Relaxed structures from a DFT study of these cases:
- the reaction Co(hfac)* + Cl* → Co vacancy + CoCl(hfac)(g) at a top Co atom (originally bonded to 5 Cl) on CoCl2(10-14)
- the reaction Co* + 2 Cl* → Co vacancy + CoCl2(g) at a top Co atom (originally bonded to 5 Cl) on CoCl2(10-14)
- the reaction Co* + Cl* + Hhfac(g) → Co(hfac)* + HCl(g) at a top Co atom (originally bonded to 5 Cl) on CoCl2(10-14)
- the reaction Co* + 2 Cl* + Hhfac(g) → Co vacancy + CoCl(hfac)(g) + HCl(g) at a top Co atom (originally bonded to 5 Cl) on CoCl2(10-14)
- a top Co atom (originally bonded to 5 Cl) carrying 1 hfac (the surface has 1 Cl fewer) on CoCl2(10-14)
- the etch reaction CoCl2(s) + Hhfac(g) → CoCl(hfac)(g) + HCl(g) of bulk CoCl2 (R-3m)

They can include metastable forms and reference structures, such as a clean host or a free molecule. Learned potentials proposed many of the starting structures, and made any amorphous part.

A slab (C5Cl47Co24F6HO2, net moment 72 μB), relaxed in r2SCAN+rVV10 with the first 18 atoms held:
85
Lattice="12.6963 0 0 4.9352 11.6979 0 0 0 27.5" pbc="T T F"
Cl 12.586 0.162 6.004
Cl 2.826 2.115 6
Cl 5.766 4.064 6.002
Cl 8.706 6.013 6.003
Cl 11.646 7.96 6.004
Cl 14.584 9.909 6.005
Cl 7.898 0.851 6.411
Cl 10.836 2.801 6.411
Cl 13.774 4.753 6.413
Cl 4.016 6.702 6.414
Cl 6.955 8.65 6.414
Cl 9.894 10.598 6.411
Co 10.335 0.365 6.519
Co 13.272 2.317 6.518
Co 3.514 4.268 6.518
Co 6.454 6.216 6.52
Co 9.395 8.165 6.52
Co 12.332 10.114 6.519
Co 7.799 1.004 8.821
Co 10.732 2.956 8.824
Co 13.665 4.916 8.826
Co 3.91 6.861 8.836
Cl 9.256 8.377 8.85
Co 6.845 8.814 8.82
Co 9.794 10.754 8.823
Cl 10.202 0.57 8.86
Cl 5.413 1.403 8.872
Cl 13.13 2.521 8.856
Cl 8.347 3.361 8.853
Cl 3.368 4.477 8.852
Cl 11.285 5.31 8.875
Cl 6.312 6.429 8.851
Cl 14.233 7.276 8.915
Cl 4.459 9.215 8.918
Cl 12.206 10.321 8.857
Cl 7.401 11.162 8.898
Cl 7.739 1.113 11.263
Co 5.359 1.488 11.319
Cl 2.945 1.901 11.319
Cl 10.644 3.057 11.272
Co 8.255 3.479 11.28
Cl 5.845 3.879 11.257
Cl 13.597 4.979 11.262
Co 11.219 5.404 11.323
Cl 8.814 5.854 11.268
Cl 3.864 6.924 11.281
Cl 11.776 7.783 11.309
Cl 6.819 8.882 11.255
Cl 9.75 10.836 11.261
Co 7.361 11.226 11.345
Co 14.172 7.342 11.362
Co 4.436 9.278 11.366
Cl 4.93 11.67 11.439
Cl 14.772 9.718 11.569
Co 5.756 4.176 13.585
Co 8.705 6.129 13.6
Co 11.699 8.018 13.647
Cl 5.301 1.639 13.731
Co 2.933 2.088 13.659
Cl 8.104 3.665 13.68
Cl 11.083 5.556 13.731
Co 12.695 0.052 13.794
Cl 14.049 7.303 13.758
Cl 4.54 9.335 13.784
Cl 7.36 11.304 13.754
Co 14.832 9.626 14.025
Cl 6.455 6.331 14.107
Cl 9.444 8.256 14.147
Cl 13.407 2.205 14.245
Cl 3.534 4.281 14.157
Cl 12.479 10.126 14.163
O 15.667 11.596 14.607
F 10.597 2.536 14.671
C 10.261 0.425 15.684
C 10.404 1.945 15.844
O 14.875 9.242 15.989
F 9.31 2.475 16.411
F 11.445 2.231 16.646
C 14.617 11.474 16.752
C 14.585 10.072 16.868
H 9.324 0.372 17.576
F 13.391 8.418 18.062
C 14.209 9.456 18.229
F 15.32 9.023 18.844
F 13.606 10.339 19.037

A slab (C5Cl47Co24F6HO2, net moment 72 μB), relaxed in r2SCAN+rVV10 with the first 18 atoms held:
85
Lattice="12.6963 0 0 4.9352 11.6979 0 0 0 27.5" pbc="T T F"
Cl 12.586 0.162 6.004
Cl 2.826 2.115 6
Cl 5.766 4.064 6.002
Cl 8.706 6.013 6.003
Cl 11.646 7.96 6.004
Cl 14.584 9.909 6.005
Cl 7.898 0.851 6.411
Cl 10.836 2.801 6.411
Cl 13.774 4.753 6.413
Cl 4.016 6.702 6.414
Cl 6.955 8.65 6.414
Cl 9.894 10.598 6.411
Co 10.335 0.365 6.519
Co 13.272 2.317 6.518
Co 3.514 4.268 6.518
Co 6.454 6.216 6.52
Co 9.395 8.165 6.52
Co 12.332 10.114 6.519
Co 7.8 1.003 8.821
Co 10.732 2.955 8.824
Co 13.666 4.915 8.826
Co 3.91 6.861 8.836
Cl 9.256 8.377 8.85
Co 6.845 8.814 8.82
Co 9.794 10.754 8.823
Cl 10.202 0.57 8.86
Cl 5.414 1.402 8.871
Cl 13.131 2.52 8.856
Cl 8.348 3.361 8.852
Cl 3.368 4.477 8.852
Cl 11.286 5.309 8.874
Cl 6.311 6.429 8.851
Cl 14.233 7.276 8.914
Cl 4.458 9.215 8.917
Cl 12.206 10.321 8.857
Cl 7.401 11.162 8.901
Cl 7.74 1.113 11.262
Co 5.359 1.487 11.317
Cl 2.947 1.901 11.317
Cl 10.645 3.057 11.271
Co 8.255 3.478 11.279
Cl 5.844 3.879 11.256
Cl 13.597 4.978 11.261
Co 11.218 5.404 11.321
Cl 8.812 5.853 11.266
Cl 3.863 6.925 11.282
Cl 11.775 7.782 11.305
Cl 6.818 8.881 11.254
Cl 9.752 10.835 11.26
Co 7.361 11.224 11.347
Co 14.17 7.342 11.362
Co 4.435 9.278 11.366
Cl 4.927 11.669 11.437
Cl 14.77 9.718 11.565
Co 5.76 4.18 13.583
Co 8.708 6.133 13.598
Co 11.699 8.025 13.641
Cl 5.3 1.637 13.73
Co 2.936 2.089 13.655
Cl 8.103 3.666 13.679
Cl 11.081 5.559 13.729
Co 12.695 0.054 13.793
Cl 14.045 7.306 13.758
Cl 4.534 9.338 13.783
Cl 7.358 11.301 13.751
Co 14.829 9.629 14.019
Cl 6.458 6.335 14.107
Cl 9.445 8.261 14.144
Cl 12.476 10.137 14.142
Cl 13.408 2.209 14.232
Cl 3.537 4.282 14.155
O 15.671 11.596 14.612
F 10.6 2.538 14.656
C 10.244 0.434 15.674
C 10.401 1.953 15.831
O 14.848 9.257 15.987
F 9.316 2.498 16.399
F 11.448 2.226 16.63
C 14.566 11.492 16.729
C 14.525 10.092 16.849
H 9.252 0.397 17.539
F 13.187 8.512 17.983
C 14.083 9.479 18.192
F 15.142 8.944 18.814
F 13.535 10.386 19.012

A slab (C5Cl47Co24F6HO2, net moment 72 μB), relaxed in r2SCAN+rVV10 with the first 18 atoms held:
85
Lattice="12.6963 0 0 4.9352 11.6979 0 0 0 27.5" pbc="T T F"
Cl 12.586 0.162 6.004
Cl 2.826 2.115 6
Cl 5.766 4.064 6.002
Cl 8.706 6.013 6.003
Cl 11.646 7.96 6.004
Cl 14.584 9.909 6.005
Cl 7.898 0.851 6.411
Cl 10.836 2.801 6.411
Cl 13.774 4.753 6.413
Cl 4.016 6.702 6.414
Cl 6.955 8.65 6.414
Cl 9.894 10.598 6.411
Co 10.335 0.365 6.519
Co 13.272 2.317 6.518
Co 3.514 4.268 6.518
Co 6.454 6.216 6.52
Co 9.395 8.165 6.52
Co 12.332 10.114 6.519
Co 7.797 0.998 8.82
Co 10.732 2.959 8.821
Co 13.662 4.924 8.833
Co 3.901 6.872 8.834
Co 6.848 8.81 8.82
Co 9.799 10.748 8.821
Cl 10.199 0.568 8.855
Cl 5.416 1.402 8.865
Cl 13.135 2.534 8.853
Cl 8.348 3.347 8.871
Cl 3.367 4.491 8.856
Cl 11.284 5.319 8.895
Cl 6.307 6.429 8.854
Cl 14.212 7.281 8.919
Cl 9.26 8.369 8.855
Cl 4.458 9.217 8.896
Cl 12.202 10.311 8.858
Cl 7.42 11.156 8.87
Cl 7.726 1.086 11.268
Co 5.345 1.508 11.305
Cl 2.953 1.935 11.286
Cl 10.669 3.028 11.257
Co 8.285 3.425 11.318
Cl 5.881 3.877 11.286
Cl 13.593 4.998 11.28
Co 11.215 5.379 11.345
Cl 8.817 5.794 11.282
Cl 3.855 6.966 11.281
Cl 6.808 8.893 11.254
Co 4.429 9.307 11.344
Cl 9.745 10.849 11.267
Co 7.371 11.243 11.318
Cl 4.98 11.677 11.286
Co 14.16 7.358 11.368
Cl 11.74 7.786 11.446
Cl 14.703 9.757 11.462
Co 12.663 0.236 13.62
Co 2.84 2.167 13.625
Co 5.733 4.086 13.626
Co 8.625 5.988 13.615
Cl 5.252 1.651 13.735
Cl 8.15 3.574 13.738
Cl 14.067 7.486 13.721
Cl 7.293 11.427 13.738
Cl 11.063 5.382 13.782
Co 11.533 7.692 13.814
Cl 4.5 9.438 13.776
Co 14.893 9.912 13.827
Cl 10.414 0.495 13.989
Cl 9.254 8.169 13.953
Cl 3.498 4.317 14.141
Cl 13.306 2.391 14.151
Cl 6.393 6.23 14.15
O 11.848 8.276 15.61
O 14.19 9.819 15.608
C 12.314 7.901 16.712
C 14.357 9.236 16.706
F 3.888 8.521 16.947
F 10.29 6.687 16.985
F 12.151 5.585 17.108
F 16.23 10.655 17.055
C 13.47 8.367 17.336
C 11.554 6.753 17.405
C 15.726 9.462 17.377
H 13.725 7.977 18.309
F 11.55 6.885 18.738
F 15.66 9.38 18.712

A slab (C5Cl47Co24F6HO2, net moment 72 μB), relaxed in r2SCAN+rVV10 with the first 18 atoms held:
85
Lattice="12.6963 0 0 4.9352 11.6979 0 0 0 27.5" pbc="T T F"
Cl 12.586 0.162 6.004
Cl 2.826 2.115 6
Cl 5.766 4.064 6.002
Cl 8.706 6.013 6.003
Cl 11.646 7.96 6.004
Cl 14.584 9.909 6.005
Cl 7.898 0.851 6.411
Cl 10.836 2.801 6.411
Cl 13.774 4.753 6.413
Cl 4.016 6.702 6.414
Cl 6.955 8.65 6.414
Cl 9.894 10.598 6.411
Co 10.335 0.365 6.519
Co 13.272 2.317 6.518
Co 3.514 4.268 6.518
Co 6.454 6.216 6.52
Co 9.395 8.165 6.52
Co 12.332 10.114 6.519
Co 7.795 1.003 8.82
Cl 13.133 2.526 8.849
Co 10.733 2.953 8.822
Co 13.666 4.918 8.818
Co 3.911 6.862 8.836
Co 6.845 8.816 8.826
Co 9.793 10.755 8.825
Cl 10.193 0.561 8.856
Cl 5.41 1.412 8.851
Cl 8.354 3.355 8.87
Cl 3.374 4.481 8.85
Cl 11.287 5.317 8.898
Cl 6.317 6.434 8.854
Cl 14.225 7.272 8.919
Cl 9.261 8.377 8.857
Cl 4.449 9.209 8.916
Cl 12.198 10.317 8.86
Cl 7.407 11.162 8.873
Cl 7.719 1.099 11.261
Co 5.339 1.542 11.28
Cl 2.931 1.953 11.268
Cl 10.671 3.023 11.257
Co 8.295 3.441 11.315
Cl 5.904 3.918 11.259
Cl 13.616 4.966 11.253
Co 11.244 5.375 11.343
Cl 8.856 5.823 11.324
Cl 3.867 6.928 11.282
Cl 6.815 8.905 11.261
Cl 9.732 10.876 11.27
Co 7.345 11.262 11.319
Cl 4.936 11.671 11.312
Co 14.178 7.314 11.371
Cl 11.784 7.788 11.443
Co 4.416 9.291 11.366
Cl 14.686 9.661 11.576
Co 2.733 2.163 13.601
Co 5.682 4.119 13.59
Co 12.527 0.135 13.651
Cl 5.224 1.754 13.679
Cl 8.182 3.549 13.733
Co 8.702 5.909 13.665
Cl 7.265 11.442 13.73
Cl 11.176 5.4 13.752
Cl 14.09 7.239 13.795
Co 11.725 7.814 13.798
Cl 4.496 9.388 13.759
Co 14.742 9.588 14.025
Cl 13.183 2.309 14.147
Cl 3.424 4.315 14.112
Cl 10.283 0.241 14.185
Cl 6.448 6.212 14.156
Cl 9.469 7.999 14.261
O 12.626 9.583 14.596
F 10.248 10.722 14.676
C 12.322 10.2 15.688
C 10.871 10.673 15.848
O 15.105 9.366 15.99
F 5.888 0.195 16.405
F 10.195 9.84 16.659
C 13.14 10.447 16.766
C 14.444 9.927 16.878
H 12.727 10.989 17.604
F 16.412 9.798 18.201
C 15.104 10.006 18.269
F 14.892 11.207 18.83
F 14.566 9.076 19.077

A molecule (C5ClCoF6HO2, net moment 3 μB), relaxed in r2SCAN+rVV10:
16
C5ClCoF6HO2
Co 2.472 0.337 -0.627
Cl 4.467 0.601 -1.166
O 1.497 -1.155 0.008
C 0.257 -1.154 0.27
C -0.255 -2.515 0.761
F -0.041 -3.447 -0.174
F 0.4 -2.876 1.869
F -1.564 -2.494 1.037
C -0.627 -0.086 0.157
C -0.198 1.164 -0.278
C -1.204 2.318 -0.385
F -0.812 3.339 0.382
F -2.433 1.954 -0.001
F -1.272 2.746 -1.651
O 0.976 1.496 -0.618
H -1.663 -0.228 0.416

A molecule (C5ClCoF6HO2, net moment 3 μB), relaxed in r2SCAN+rVV10:
16
C5ClCoF6HO2
Co -2.086 0.976 1.148
Cl -3.741 1.79 2.116
O -1.789 0.239 -0.57
C -0.678 -0.203 -0.989
C -0.746 -0.737 -2.426
F -1.161 0.227 -3.253
F -1.616 -1.751 -2.494
F 0.441 -1.178 -2.859
C 0.527 -0.247 -0.295
C 0.626 0.224 1.011
C 1.973 0.158 1.743
F 2.367 1.389 2.084
F 2.931 -0.393 0.989
F 1.851 -0.568 2.859
O -0.298 0.729 1.715
H 1.4 -0.653 -0.778
